Crystal record: CaCd2Ga2N4 (Cm)

CaCd2Ga2N4 was built from CaMg2Al2N4 (Cm; itself a constructed crystal) by replacing Al by Ga, then replacing Mg by Cd.

How was it computed?
Our DFT code relaxed the cell in r2SCAN, with our DFT code's soft PAW datasets, plane waves to 500 eV, Gaussian smearing of 0.02 eV. That geometry also served for G0W0@r2SCAN (VASP).

Computing times, on virtual CPUs of a shared AMD EPYC server
Method | k-points | One run
r2SCAN (our DFT code) | 9×9×9 | 3.5 min on 2 CPUs
r2SCAN+SOC (our DFT code) | 9×9×9 | 1.8 min on 12 CPUs
LMBJ (VASP) | 9×9×9 | not given
HSE06 (our DFT code) | 5×5×5 | 2.7 min on 2 CPUs
DD-PBE0+SOC (our DFT code) | 5×5×5 | 4.2 min on 8 CPUs
G0W0@r2SCAN (VASP) | 4×4×4 | not given
evGW@r2SCAN (VASP) | 3×3×3 | not given
One run is the wall time to compute the 9-atom cell from scratch, at fixed geometry with those k-points, plus any analysis of its bands, orbitals and charges, which differs between methods. One run of DD-PBE0+SOC (our DFT code) leaves out the run for its permittivity.

The G0W0@r2SCAN gap is rough, as its basis and k-mesh aren't fully converged.

Where are the atoms?
{"space_group": "Cm (No. 8)", "abc_angstrom": [11.936, 3.335, 8.316], "angles": [90, 131.32, 90], "sites": [["N", "2a", 0.2986, 0, 0.6943], ["N", "2a", 0.4248, 0, 0.1751], ["N", "2a", 0.6241, 0, 0.9439], ["N", "2a", 0.8982, 0, 0.4846], ["Cd", "2a", 0.1827, 0, 0.817], ["Cd", "2a", 0.6562, 0, 0.4634], ["Ga", "2a", 0.4242, 0, 0.6249], ["Ga", "2a", 0.8447, 0, 0.2093], ["Ca", "2a", 0.9815, 0, 0.9813]]}

What does the calculation predict?
Property | Method and value
Band gap (eV) | r2SCAN gives 0.50, G0W0@r2SCAN gives 0.93
Formation energy (eV/atom) | r2SCAN gives −0.260
Volume per atom (Å³) | r2SCAN gives 13.81

In r2SCAN the gap is direct; the valence edge is mainly N p. evGW@r2SCAN tends to overestimate gaps. The self-consistent evGW@r2SCAN in the program VASP gives a band gap of 0.97 eV. Local-orbital PBEsol+D3 in the program SIESTA disagrees on the formation energy, giving −0.511 eV/atom. LMBJ in the program VASP disagrees on the band gap, giving 1.25 eV.

What is known of its stability?
At 0 K, PBEsol in our DFT code finds no imaginary vibration at the zone centre.